Relaxed structures from a DFT study of Ti at the Σ9 (221)[1-10] symmetric tilt grain boundary in fcc Rh

They can include metastable forms and reference structures, such as a clean host or a free molecule. Learned potentials proposed many of the starting structures, and made any amorphous part.

A periodic cell (Rh151Ti), relaxed in r2SCAN with the first 24 atoms held:
152
Lattice="5.3749 8.0623 0 -5.3749 8.0623 0 0 0 24.6096" pbc="T T T"
Rh 0.672 2.05 0.546
Rh -2.016 10.112 0.546
Rh 0.672 10.112 0.546
Rh 3.359 10.112 0.546
Rh -0.672 4.211 1.101
Rh 2.016 4.21 1.101
Rh -0.672 12.273 1.101
Rh 2.016 12.273 1.101
Rh -2.016 6.545 1.684
Rh 0.672 6.545 1.684
Rh 3.359 6.545 1.684
Rh 0.672 14.607 1.684
Rh -0.672 2.514 22.925
Rh -3.359 10.576 22.925
Rh -0.672 10.576 22.925
Rh 2.016 10.576 22.925
Rh -4.703 8.241 23.508
Rh -2.016 8.241 23.508
Rh 0.672 8.241 23.508
Rh 3.359 8.241 23.508
Rh -3.359 6.081 24.064
Rh -0.672 6.081 24.064
Rh 2.016 6.081 24.064
Rh -0.672 14.143 24.064
Rh -3.361 8.726 2.358
Rh -0.673 8.728 2.364
Rh 2.016 8.727 2.358
Rh 4.702 8.729 2.366
Rh 0.67 2.921 3.01
Rh -2.019 10.98 3.013
Rh 0.674 10.98 3.012
Rh 3.36 10.983 3.01
Rh -3.361 5.167 3.613
Rh -0.672 5.167 3.611
Rh 2.017 5.167 3.613
Rh -0.672 13.227 3.592
Rh -4.706 7.39 4.249
Rh -2.018 7.39 4.249
Rh 0.672 7.39 4.249
Rh 3.359 7.39 4.249
Rh -0.673 1.563 4.905
Rh -3.352 9.637 4.884
Rh -0.673 9.633 4.908
Rh 2.006 9.637 4.884
Rh -2.019 3.822 5.522
Rh 0.676 3.821 5.522
Rh -2.011 11.891 5.522
Rh 0.669 11.89 5.521
Rh -3.368 6.047 6.157
Rh -0.672 6.045 6.158
Rh 2.024 6.046 6.157
Rh -0.672 14.121 6.165
Rh -4.711 8.263 6.795
Rh -2.019 8.263 6.786
Rh 0.674 8.263 6.786
Rh 3.365 8.262 6.795
Rh -0.672 2.457 7.404
Rh -3.369 10.502 7.395
Rh -0.672 10.525 7.403
Rh 2.024 10.502 7.395
Rh -2.021 4.702 8.059
Rh 0.679 4.701 8.059
Rh -2.003 12.785 8.058
Rh 0.66 12.784 8.058
Rh -3.371 6.927 8.694
Rh -0.672 6.926 8.699
Rh 2.027 6.926 8.694
Ti -0.673 14.97 8.778
Rh 0.665 1.101 9.286
Rh -2.021 9.175 9.289
Rh 0.677 9.175 9.289
Rh 3.366 9.166 9.287
Rh -0.672 3.367 9.93
Rh 2.022 3.377 9.938
Rh -0.672 11.429 9.931
Rh 2.007 11.439 9.938
Rh -2.015 5.546 10.627
Rh 0.668 5.545 10.628
Rh 3.361 5.534 10.623
Rh 0.668 13.597 10.622
Rh -3.367 7.891 11.199
Rh -0.672 7.889 11.193
Rh 2.023 7.891 11.198
Rh 4.703 7.877 11.207
Rh 0.667 1.993 11.756
Rh -2.02 10.05 11.755
Rh 0.672 10.05 11.754
Rh 3.36 10.055 11.756
Rh -3.362 6.032 12.856
Rh -0.675 6.03 12.853
Rh 2.011 6.032 12.856
Rh -0.675 14.074 12.853
Rh -2.017 3.869 13.401
Rh 0.669 3.869 13.4
Rh -2.019 11.923 13.405
Rh 0.672 11.922 13.406
Rh -0.677 1.536 13.993
Rh -3.365 9.586 13.984
Rh -0.676 9.587 13.983
Rh 2.013 9.586 13.984
Rh -4.708 7.405 14.668
Rh -2.018 7.405 14.673
Rh 0.671 7.405 14.674
Rh 3.36 7.405 14.669
Rh -3.362 5.151 15.318
Rh -0.673 5.152 15.316
Rh 2.015 5.152 15.318
Rh -0.673 13.212 15.319
Rh 0.671 2.905 15.915
Rh -2.017 10.965 15.916
Rh 0.67 10.964 15.916
Rh 3.356 10.968 15.915
Rh -3.361 8.742 16.55
Rh -0.673 8.741 16.548
Rh 4.702 8.744 16.55
Rh 2.015 8.742 16.55
Rh -2.016 6.501 17.21
Rh 0.671 6.5 17.21
Rh 3.358 6.501 17.209
Rh 0.671 14.564 17.209
Rh -0.675 4.24 17.823
Rh 2.013 4.239 17.823
Rh -0.675 12.302 17.823
Rh 2.013 12.302 17.823
Rh 0.67 2.021 18.457
Rh -2.018 10.083 18.456
Rh 0.671 10.083 18.457
Rh 3.358 10.083 18.457
Rh -3.36 7.864 19.091
Rh -0.672 7.864 19.091
Rh 2.016 7.864 19.091
Rh 4.703 7.864 19.09
Rh -2.018 5.602 19.705
Rh 0.67 5.602 19.704
Rh 3.357 5.602 19.704
Rh 0.669 13.665 19.705
Rh -0.674 3.363 20.366
Rh 2.013 3.363 20.366
Rh -0.674 11.425 20.364
Rh 2.013 11.425 20.366
Rh 0.67 1.137 20.998
Rh -2.017 9.2 20.998
Rh 0.67 9.2 20.998
Rh 3.358 9.2 20.997
Rh -3.361 6.952 21.596
Rh -0.673 6.952 21.596
Rh 2.014 6.952 21.596
Rh -0.673 15.014 21.597
Rh -2.017 4.701 22.245
Rh 0.671 4.701 22.245
Rh -2.016 12.764 22.245
Rh 0.67 12.763 22.245

A periodic cell (Rh151Ti), relaxed in r2SCAN with the first 24 atoms held:
152
Lattice="5.3749 8.0623 0 -5.3749 8.0623 0 0 0 24.6096" pbc="T T T"
Rh 0.672 2.05 0.546
Rh -2.016 10.112 0.546
Rh 0.672 10.112 0.546
Rh 3.359 10.112 0.546
Rh -0.672 4.211 1.101
Rh 2.016 4.21 1.101
Rh -0.672 12.273 1.101
Rh 2.016 12.273 1.101
Rh -2.016 6.545 1.684
Rh 0.672 6.545 1.684
Rh 3.359 6.545 1.684
Rh 0.672 14.607 1.684
Rh -0.672 2.514 22.925
Rh -3.359 10.576 22.925
Rh -0.672 10.576 22.925
Rh 2.016 10.576 22.925
Rh -4.703 8.241 23.508
Rh -2.016 8.241 23.508
Rh 0.672 8.241 23.508
Rh 3.359 8.241 23.508
Rh -3.359 6.081 24.064
Rh -0.672 6.081 24.064
Rh 2.016 6.081 24.064
Rh -0.672 14.143 24.064
Rh -3.361 8.729 2.361
Rh -0.673 8.728 2.363
Rh 2.015 8.729 2.361
Rh 4.702 8.728 2.365
Rh 0.671 2.918 3.012
Rh -2.017 10.979 3.011
Rh 0.671 10.979 3.011
Rh 3.359 10.98 3.012
Rh -3.359 5.166 3.606
Rh -0.672 5.166 3.61
Rh 2.014 5.166 3.606
Rh -0.672 13.224 3.615
Rh -4.704 7.39 4.245
Rh -2.018 7.39 4.245
Rh 0.671 7.39 4.245
Rh 3.357 7.39 4.246
Rh -0.673 1.565 4.909
Rh -3.362 9.627 4.899
Rh -0.673 9.627 4.902
Rh 2.017 9.627 4.898
Rh -2.014 3.827 5.516
Rh 0.672 3.827 5.516
Rh -2.018 11.886 5.519
Rh 0.676 11.886 5.518
Rh -0.672 14.105 6.136
Rh -0.672 6.049 6.152
Rh -3.363 6.05 6.151
Rh 2.018 6.05 6.151
Rh -4.71 8.265 6.796
Rh -2.019 8.269 6.785
Rh 0.673 8.269 6.785
Rh 3.363 8.265 6.796
Rh -0.671 2.461 7.405
Rh -3.352 10.535 7.386
Rh -0.671 10.533 7.402
Rh 2.009 10.535 7.385
Rh -2.017 4.706 8.056
Rh 0.675 4.706 8.056
Rh -2.011 12.78 8.056
Rh 0.669 12.779 8.055
Rh -3.365 6.932 8.697
Rh -0.672 6.927 8.703
Rh 2.021 6.931 8.697
Rh -0.672 15.001 8.757
Rh 0.657 1.105 9.308
Rh -2.017 9.175 9.285
Rh 0.676 9.175 9.285
Rh 3.375 9.167 9.308
Rh -0.672 3.359 9.938
Rh 2.02 3.354 9.915
Rh -0.672 11.431 9.936
Rh 2.01 11.416 9.914
Rh -2.021 5.541 10.627
Rh 0.675 5.54 10.627
Rh 3.351 5.56 10.621
Rh 0.677 13.621 10.621
Rh -3.361 7.877 11.181
Rh -0.671 7.893 11.221
Rh 2.02 7.876 11.181
Ti 4.704 7.961 11.365
Rh -2.019 10.046 11.746
Rh 0.673 10.047 11.746
Rh 0.681 2.011 11.758
Rh 3.346 10.074 11.757
Rh -0.676 14.062 12.831
Rh -3.372 6.012 12.851
Rh -0.676 6.012 12.854
Rh 2.019 6.011 12.851
Rh -2.012 3.871 13.428
Rh 0.663 3.871 13.428
Rh -2.026 11.896 13.414
Rh 0.677 11.896 13.414
Rh -0.676 1.531 13.975
Rh -3.365 9.585 13.985
Rh -0.676 9.574 13.973
Rh 2.014 9.585 13.986
Rh -4.711 7.403 14.652
Rh -2.022 7.397 14.669
Rh 0.674 7.397 14.669
Rh 3.362 7.403 14.652
Rh -3.369 5.148 15.321
Rh 2.022 5.148 15.321
Rh -0.673 5.16 15.333
Rh -0.673 13.202 15.321
Rh 0.672 2.901 15.921
Rh -2.016 10.956 15.917
Rh 0.669 10.956 15.917
Rh 3.356 10.964 15.921
Rh -0.673 8.734 16.548
Rh 2.016 8.736 16.55
Rh 4.702 8.741 16.541
Rh -3.362 8.736 16.55
Rh -2.018 6.497 17.21
Rh 0.672 6.497 17.209
Rh 3.36 6.501 17.205
Rh 0.669 14.564 17.205
Rh -0.675 4.237 17.828
Rh 2.015 4.237 17.825
Rh -0.675 12.299 17.822
Rh 2.01 12.299 17.825
Rh 0.67 2.017 18.457
Rh -2.018 10.078 18.457
Rh 0.67 10.078 18.457
Rh 3.357 10.08 18.457
Rh -3.361 7.862 19.092
Rh -0.672 7.862 19.093
Rh 2.016 7.862 19.091
Rh 4.703 7.863 19.089
Rh -2.019 5.6 19.706
Rh 0.67 5.601 19.706
Rh 3.357 5.601 19.703
Rh 0.669 13.664 19.703
Rh -0.674 3.361 20.366
Rh 2.013 3.36 20.365
Rh -0.674 11.423 20.361
Rh 2.013 11.423 20.365
Rh 0.67 1.137 21
Rh -2.017 9.199 20.998
Rh 0.67 9.198 20.998
Rh 3.358 9.199 20.999
Rh -3.361 6.951 21.596
Rh -0.673 6.951 21.596
Rh 2.014 6.951 21.596
Rh -0.674 15.014 21.595
Rh -2.018 4.7 22.245
Rh 0.67 4.7 22.245
Rh -2.017 12.763 22.243
Rh 0.67 12.763 22.243

A periodic cell (Rh151Ti), relaxed in r2SCAN with the first 24 atoms held:
152
Lattice="5.3749 8.0623 0 -5.3749 8.0623 0 0 0 24.6096" pbc="T T T"
Rh 0.672 2.05 0.546
Rh -2.016 10.112 0.546
Rh 0.672 10.112 0.546
Rh 3.359 10.112 0.546
Rh -0.672 4.211 1.101
Rh 2.016 4.21 1.101
Rh -0.672 12.273 1.101
Rh 2.016 12.273 1.101
Rh -2.016 6.545 1.684
Rh 0.672 6.545 1.684
Rh 3.359 6.545 1.684
Rh 0.672 14.607 1.684
Rh -0.672 2.514 22.925
Rh -3.359 10.576 22.925
Rh -0.672 10.576 22.925
Rh 2.016 10.576 22.925
Rh -4.703 8.241 23.508
Rh -2.016 8.241 23.508
Rh 0.672 8.241 23.508
Rh 3.359 8.241 23.508
Rh -3.359 6.081 24.064
Rh -0.672 6.081 24.064
Rh 2.016 6.081 24.064
Rh -0.672 14.143 24.064
Rh -3.361 8.728 2.366
Rh -0.673 8.726 2.374
Rh 2.015 8.729 2.366
Rh 4.702 8.729 2.366
Rh 0.671 2.919 3.014
Rh -2.016 10.982 3.012
Rh 0.671 10.982 3.012
Rh 3.358 10.981 3.013
Rh -3.362 5.162 3.607
Rh -0.672 5.163 3.61
Rh 2.017 5.162 3.606
Rh -0.672 13.226 3.616
Rh -4.706 7.387 4.247
Rh -2.021 7.383 4.249
Rh 0.674 7.384 4.249
Rh 3.359 7.387 4.247
Rh -0.673 1.566 4.906
Rh -3.357 9.63 4.907
Rh -0.673 9.619 4.879
Rh 2.012 9.63 4.907
Rh -2.016 3.825 5.522
Rh 0.675 3.825 5.522
Rh -2.012 11.886 5.526
Rh 0.67 11.885 5.526
Rh -3.351 6.05 6.139
Rh 2.007 6.05 6.139
Rh -0.672 6.047 6.16
Rh -0.672 14.102 6.158
Rh -4.701 8.259 6.789
Rh -2.012 8.271 6.791
Rh 0.666 8.27 6.79
Rh 3.355 8.26 6.79
Rh -0.67 2.458 7.407
Rh -3.354 10.523 7.408
Rh -0.671 10.538 7.42
Rh 2.011 10.523 7.408
Rh -2.018 4.696 8.06
Rh 0.676 4.697 8.06
Rh -2.005 12.747 8.083
Rh 0.662 12.747 8.082
Rh -3.365 6.905 8.691
Rh -0.672 6.917 8.697
Rh 2.02 6.905 8.691
Rh -0.672 14.976 8.701
Rh 0.677 1.102 9.292
Rh -2 9.195 9.292
Rh 0.658 9.194 9.292
Rh 3.355 9.165 9.293
Rh 2.01 3.349 9.942
Rh -0.672 3.355 9.943
Rh 2.021 11.413 9.942
Ti -0.673 11.447 10.027
Rh -2.022 5.534 10.622
Rh 0.678 5.535 10.622
Rh 3.367 5.542 10.625
Rh 0.661 13.602 10.623
Rh -3.354 7.888 11.186
Rh -0.672 7.874 11.181
Rh 2.01 7.888 11.187
Rh 4.703 7.886 11.197
Rh 0.674 1.972 11.765
Rh -2.003 9.999 11.773
Rh 0.656 10.001 11.773
Rh 3.354 10.036 11.764
Rh -3.357 6.032 12.848
Rh -0.675 6.025 12.847
Rh 2.007 6.032 12.849
Rh -0.675 14.099 12.857
Rh -2.019 3.867 13.393
Rh 0.671 3.866 13.394
Rh -2.012 11.935 13.371
Rh 0.664 11.935 13.373
Rh -0.676 1.535 13.994
Rh -3.368 9.609 14.014
Rh -0.676 9.599 14.003
Rh 2.016 9.608 14.013
Rh -4.704 7.409 14.669
Rh -2.017 7.41 14.668
Rh 0.67 7.409 14.669
Rh 3.356 7.409 14.669
Rh -3.362 5.155 15.31
Rh -0.674 5.156 15.313
Rh 2.015 5.154 15.311
Rh -0.673 13.216 15.31
Rh 0.669 2.912 15.918
Rh -2.017 10.975 15.912
Rh 0.67 10.976 15.912
Rh 3.358 10.974 15.919
Rh -3.361 8.747 16.55
Rh -0.673 8.745 16.55
Rh 2.015 8.747 16.55
Rh 4.702 8.745 16.55
Rh -2.016 6.504 17.207
Rh 0.671 6.504 17.207
Rh 3.358 6.503 17.207
Rh 0.671 14.565 17.207
Rh -0.675 4.244 17.821
Rh 2.013 4.245 17.822
Rh -0.675 12.307 17.822
Rh 2.012 12.307 17.822
Rh 0.67 2.025 18.458
Rh -2.017 10.087 18.457
Rh 0.67 10.087 18.456
Rh 3.357 10.087 18.458
Rh -3.36 7.867 19.089
Rh -0.672 7.865 19.089
Rh 2.016 7.867 19.089
Rh 4.703 7.866 19.09
Rh -2.018 5.606 19.704
Rh 0.67 5.606 19.705
Rh 3.357 5.606 19.704
Rh 0.67 13.668 19.704
Rh -0.674 3.366 20.364
Rh 2.014 3.365 20.365
Rh -0.674 11.427 20.364
Rh 2.013 11.428 20.365
Rh 0.67 1.14 20.997
Rh -2.017 9.201 20.996
Rh 0.67 9.201 20.996
Rh 3.358 9.201 20.997
Rh -3.361 6.953 21.597
Rh -0.673 6.954 21.596
Rh 2.014 6.953 21.597
Rh -0.673 15.016 21.597
Rh -2.017 4.702 22.244
Rh 0.67 4.702 22.244
Rh -2.017 12.764 22.244
Rh 0.67 12.764 22.244

A periodic cell (Rh151Ti), relaxed in r2SCAN with the first 24 atoms held:
152
Lattice="5.3749 8.0623 0 -5.3749 8.0623 0 0 0 24.6096" pbc="T T T"
Rh 0.672 2.05 0.546
Rh -2.016 10.112 0.546
Rh 0.672 10.112 0.546
Rh 3.359 10.112 0.546
Rh -0.672 4.211 1.101
Rh 2.016 4.21 1.101
Rh -0.672 12.273 1.101
Rh 2.016 12.273 1.101
Rh -2.016 6.545 1.684
Rh 0.672 6.545 1.684
Rh 3.359 6.545 1.684
Rh 0.672 14.607 1.684
Rh -0.672 2.514 22.925
Rh -3.359 10.576 22.925
Rh -0.672 10.576 22.925
Rh 2.016 10.576 22.925
Rh -4.703 8.241 23.508
Rh -2.016 8.241 23.508
Rh 0.672 8.241 23.508
Rh 3.359 8.241 23.508
Rh -3.359 6.081 24.064
Rh -0.672 6.081 24.064
Rh 2.016 6.081 24.064
Rh -0.672 14.143 24.064
Rh -3.361 8.731 2.363
Rh -0.672 8.731 2.363
Rh 2.014 8.731 2.366
Rh 4.702 8.731 2.366
Rh 0.671 2.92 3.01
Rh -2.016 10.982 3.016
Rh 0.671 10.982 3.01
Rh 3.358 10.983 3.013
Rh -3.362 5.169 3.611
Rh -0.671 5.169 3.611
Rh 2.017 5.17 3.608
Rh -0.675 13.233 3.607
Rh -2.017 7.388 4.227
Rh 0.668 7.396 4.25
Rh 3.357 7.394 4.248
Rh -4.703 7.396 4.25
Rh -0.671 1.573 4.905
Rh -3.358 9.637 4.904
Rh -0.675 9.637 4.905
Rh 2.012 9.636 4.905
Rh -2.015 3.838 5.521
Rh 0.661 3.844 5.5
Rh -2.015 11.893 5.52
Rh 0.684 11.906 5.5
Rh -3.357 6.058 6.158
Rh -0.675 6.057 6.157
Rh 2.012 6.052 6.157
Rh -0.669 14.113 6.157
Rh -4.698 8.277 6.791
Rh -2.017 8.288 6.805
Rh 0.664 8.277 6.791
Rh 3.358 8.275 6.79
Rh -0.67 2.471 7.399
Rh -3.354 10.528 7.414
Rh -0.678 10.528 7.414
Rh 2.014 10.533 7.399
Rh 0.684 4.689 8.05
Rh 0.659 12.751 8.049
Rh -2.016 4.714 8.061
Rh -2.016 12.768 8.062
Rh -3.354 6.949 8.7
Rh -0.678 6.947 8.699
Rh 2.01 6.934 8.702
Rh -0.668 14.995 8.702
Rh 0.69 1.122 9.297
Ti -2.016 9.152 9.307
Rh 0.653 9.185 9.296
Rh 3.359 9.182 9.291
Rh -0.669 3.38 9.931
Rh 2.023 3.36 9.934
Rh -0.682 11.422 9.934
Rh 2.011 11.443 9.931
Rh -2.017 5.578 10.616
Rh 0.663 5.577 10.621
Rh 3.358 5.555 10.623
Rh 0.678 13.641 10.621
Rh -3.373 7.902 11.214
Rh -0.659 7.902 11.213
Rh 2.02 7.901 11.209
Rh 4.696 7.9 11.209
Rh 3.357 10.059 11.748
Rh 0.674 1.995 11.754
Rh -2.018 10.038 11.76
Rh 0.664 10.058 11.755
Rh 2.008 6.014 12.849
Rh -0.673 14.076 12.848
Rh -3.356 5.994 12.853
Rh -0.682 5.994 12.854
Rh -2.018 3.841 13.415
Rh 0.673 3.851 13.413
Rh -2.017 11.923 13.41
Rh 0.666 11.914 13.413
Rh -0.678 1.511 13.979
Rh -3.366 9.574 13.988
Rh -0.675 9.573 13.988
Rh 2.013 9.573 13.978
Rh -4.705 7.388 14.668
Rh -2.018 7.387 14.668
Rh 0.669 7.389 14.668
Rh 3.357 7.391 14.669
Rh -3.362 5.138 15.321
Rh -0.673 5.138 15.321
Rh 2.015 5.143 15.32
Rh -0.674 13.205 15.32
Rh 0.671 2.892 15.917
Rh -2.017 10.954 15.91
Rh 0.669 10.954 15.917
Rh 3.357 10.952 15.918
Rh -3.36 8.731 16.547
Rh -0.674 8.731 16.548
Rh 2.014 8.731 16.547
Rh 4.703 8.731 16.548
Rh -2.017 6.492 17.209
Rh 0.671 6.492 17.21
Rh 3.358 6.493 17.21
Rh 0.671 14.555 17.21
Rh -0.675 4.23 17.823
Rh 2.013 4.231 17.822
Rh -0.676 12.293 17.823
Rh 2.012 12.293 17.824
Rh 0.67 2.013 18.457
Rh -2.017 10.075 18.457
Rh 0.67 10.075 18.457
Rh 3.357 10.074 18.456
Rh -3.359 7.857 19.091
Rh -0.672 7.857 19.091
Rh 2.015 7.857 19.091
Rh 4.703 7.857 19.091
Rh -2.018 5.596 19.704
Rh 0.669 5.596 19.704
Rh 3.357 5.596 19.704
Rh 0.67 13.659 19.704
Rh -0.674 3.357 20.365
Rh 2.013 3.357 20.365
Rh -0.675 11.42 20.365
Rh 2.013 11.419 20.365
Rh 0.67 1.133 20.998
Rh -2.017 9.196 20.997
Rh 0.67 9.196 20.998
Rh 3.358 9.196 20.998
Rh -3.361 6.948 21.596
Rh -0.673 6.949 21.596
Rh 2.014 6.948 21.596
Rh -0.674 15.011 21.596
Rh -2.017 4.699 22.246
Rh 0.67 4.698 22.244
Rh -2.017 12.761 22.245
Rh 0.67 12.761 22.245

A periodic cell (Rh151Ti), relaxed in r2SCAN with the first 24 atoms held:
152
Lattice="5.3749 8.0623 0 -5.3749 8.0623 0 0 0 24.6096" pbc="T T T"
Rh 0.672 2.05 0.546
Rh -2.016 10.112 0.546
Rh 0.672 10.112 0.546
Rh 3.359 10.112 0.546
Rh -0.672 4.211 1.101
Rh 2.016 4.21 1.101
Rh -0.672 12.273 1.101
Rh 2.016 12.273 1.101
Rh -2.016 6.545 1.684
Rh 0.672 6.545 1.684
Rh 3.359 6.545 1.684
Rh 0.672 14.607 1.684
Rh -0.672 2.514 22.925
Rh -3.359 10.576 22.925
Rh -0.672 10.576 22.925
Rh 2.016 10.576 22.925
Rh -4.703 8.241 23.508
Rh -2.016 8.241 23.508
Rh 0.672 8.241 23.508
Rh 3.359 8.241 23.508
Rh -3.359 6.081 24.064
Rh -0.672 6.081 24.064
Rh 2.016 6.081 24.064
Rh -0.672 14.143 24.064
Rh -3.361 8.728 2.362
Rh -0.671 8.728 2.361
Rh 2.016 8.728 2.364
Rh 4.701 8.728 2.364
Rh 0.671 2.919 3.012
Rh -2.016 10.975 3.018
Rh 0.672 10.981 3.012
Rh 3.358 10.983 3.011
Rh -3.36 5.166 3.609
Rh -0.672 5.166 3.609
Rh 2.014 5.167 3.608
Rh -0.671 13.229 3.608
Rh -4.705 7.388 4.244
Rh -2.017 7.388 4.245
Rh 0.671 7.388 4.243
Rh 3.358 7.388 4.254
Rh -0.676 1.567 4.903
Rh -3.362 9.627 4.902
Rh -0.672 9.627 4.901
Rh 2.017 9.629 4.903
Rh -2.015 3.827 5.519
Rh 0.673 3.827 5.521
Rh -2.015 11.887 5.497
Rh 0.671 11.89 5.521
Rh -3.361 6.049 6.153
Rh -0.67 6.049 6.154
Rh 2.015 6.051 6.158
Rh -0.671 14.114 6.159
Rh -4.693 8.278 6.767
Rh -2.016 8.271 6.79
Rh 0.659 8.279 6.767
Rh 3.358 8.261 6.796
Rh -0.668 2.46 7.403
Rh -3.356 10.528 7.403
Rh -0.674 10.527 7.402
Rh 2.013 10.523 7.404
Rh -2.014 4.709 8.06
Rh 0.68 4.708 8.059
Rh -2.015 12.782 8.055
Rh 0.665 12.77 8.059
Rh -3.361 6.926 8.699
Rh -0.669 6.926 8.699
Rh 2.027 6.907 8.747
Rh -0.683 14.969 8.747
Rh 0.658 1.082 9.286
Rh 0.685 9.143 9.287
Rh -2.016 9.178 9.295
Rh 3.359 9.166 9.291
Rh -0.668 3.364 9.93
Rh 2.014 3.382 9.931
Rh -0.669 11.443 9.93
Rh 2.011 11.428 9.931
Rh -2.016 5.547 10.627
Rh 0.672 5.542 10.629
Ti 3.358 5.498 10.631
Rh 0.67 13.605 10.629
Rh -3.363 7.903 11.207
Rh -0.668 7.902 11.207
Rh 2.025 7.907 11.223
Rh 4.695 7.904 11.219
Rh 0.675 2.008 11.753
Rh -2.017 10.071 11.751
Rh 0.665 10.07 11.754
Rh 3.358 10.07 11.754
Rh 2.013 6.003 12.842
Rh -0.676 14.067 12.842
Rh -3.367 6.025 12.85
Rh -0.67 6.025 12.85
Rh -2.018 3.869 13.404
Rh 0.671 3.864 13.407
Rh -2.018 11.926 13.413
Rh 0.668 11.928 13.406
Rh -0.676 1.519 13.982
Rh -3.36 9.587 13.979
Rh -0.679 9.587 13.98
Rh 2.012 9.581 13.981
Rh -4.697 7.412 14.679
Rh -2.017 7.403 14.669
Rh 0.662 7.412 14.679
Rh 3.357 7.396 14.655
Rh 2.018 5.149 15.318
Rh -3.363 5.151 15.316
Rh -0.67 5.151 15.315
Rh -0.677 13.211 15.318
Rh 0.67 2.901 15.914
Rh -2.018 10.957 15.925
Rh 0.67 10.963 15.914
Rh 3.357 10.963 15.912
Rh -3.362 8.738 16.549
Rh -0.671 8.739 16.549
Rh 2.017 8.74 16.548
Rh 4.699 8.739 16.548
Rh -2.017 6.498 17.209
Rh 0.671 6.499 17.21
Rh 3.358 6.499 17.204
Rh 0.671 14.561 17.21
Rh -0.675 4.237 17.821
Rh 2.012 4.237 17.825
Rh -0.674 12.299 17.824
Rh 2.012 12.299 17.821
Rh 0.67 2.019 18.457
Rh -2.017 10.078 18.455
Rh 0.67 10.081 18.457
Rh 3.358 10.082 18.457
Rh -3.36 7.862 19.092
Rh -0.672 7.861 19.092
Rh 2.015 7.862 19.09
Rh 4.702 7.862 19.09
Rh -2.018 5.601 19.704
Rh 0.669 5.601 19.705
Rh 3.357 5.6 19.703
Rh 0.67 13.663 19.705
Rh -0.674 3.361 20.365
Rh 2.012 3.361 20.366
Rh -0.673 11.423 20.366
Rh 2.013 11.424 20.365
Rh 0.67 1.137 20.998
Rh -2.017 9.199 20.996
Rh 0.671 9.199 20.998
Rh 3.358 9.199 20.997
Rh -3.361 6.951 21.596
Rh -0.673 6.951 21.596
Rh 2.014 6.951 21.596
Rh -0.673 15.013 21.596
Rh -2.017 4.701 22.245
Rh 0.67 4.701 22.245
Rh -2.017 12.764 22.244
Rh 0.67 12.763 22.245
